Relaxed crystal structures

Zn2MnS3 (I-4m2), relaxed in r2SCAN:
{"group": "I-4m2", "cell": {"a": 3.828, "c": 16.493}, "sites": [["Mn", "2a", 0, 0, 0], ["Zn", "4e", 0, 0, 0.3312], ["S", "4f", 0, 0.5, 0.0871], ["S", "2d", 0, 0.5, 0.75]]}

La2MnAs2S (Pmmn), relaxed in r2SCAN:
{"group": "Pmmn", "origin": 2, "cell": {"a": 4.373, "b": 4.149, "c": 17.178}, "sites": [["Mn", "2b", 0.25, 0.75, -0.0049], ["As", "2a", 0.25, 0.25, 0.0814], ["La", "2b", 0.25, 0.75, 0.2174], ["S", "2b", 0.75, 0.25, 0.2449], ["As", "2b", 0.25, 0.75, 0.4046], ["La", "2b", 0.75, 0.25, 0.4103]]}

La2MnAs2Se (Pmmn), relaxed in r2SCAN:
{"group": "Pmmn", "origin": 2, "cell": {"a": 4.437, "b": 4.191, "c": 17.332}, "sites": [["Mn", "2b", 0.25, 0.75, -0.0054], ["As", "2a", 0.25, 0.25, 0.0795], ["La", "2b", 0.25, 0.75, 0.2142], ["Se", "2b", 0.75, 0.25, 0.2427], ["As", "2b", 0.25, 0.75, 0.405], ["La", "2b", 0.75, 0.25, 0.4134]]}

CsYMnSe3 (Cmcm), relaxed in r2SCAN:
{"group": "Cmcm", "cell": {"a": 4.202, "b": 16.044, "c": 11.089}, "sites": [["Cs", "4c", 0, 0.7404, 0.25], ["Y", "4a", 0, 0, 0], ["Mn", "4c", 0, 0.4613, 0.25], ["Se", "8f", 0, 0.3831, 0.0564], ["Se", "4c", 0, 0.0528, 0.25]]}

La2MnAs2Te (Pmmn), relaxed in r2SCAN:
{"group": "Pmmn", "origin": 2, "cell": {"a": 4.531, "b": 4.273, "c": 17.905}, "sites": [["Mn", "2b", 0.25, 0.75, -0.0056], ["As", "2a", 0.25, 0.25, 0.0751], ["La", "2b", 0.25, 0.75, 0.204], ["Te", "2b", 0.75, 0.25, 0.2421], ["As", "2b", 0.25, 0.75, 0.4085], ["La", "2b", 0.75, 0.25, 0.4194]]}

La2MnAs2S (Cmcm), relaxed in r2SCAN:
{"group": "Cmcm", "cell": {"a": 4.071, "b": 34.139, "c": 4.437}, "sites": [["Mn", "4c", 0, 0.2464, 0.25], ["As", "4c", 0, 0.7909, 0.25], ["La", "4c", 0, 0.3596, 0.25], ["S", "4c", 0, 0.1269, 0.25], ["As", "4c", 0, 0.4527, 0.25], ["La", "4c", 0, 0.0448, 0.25]]}
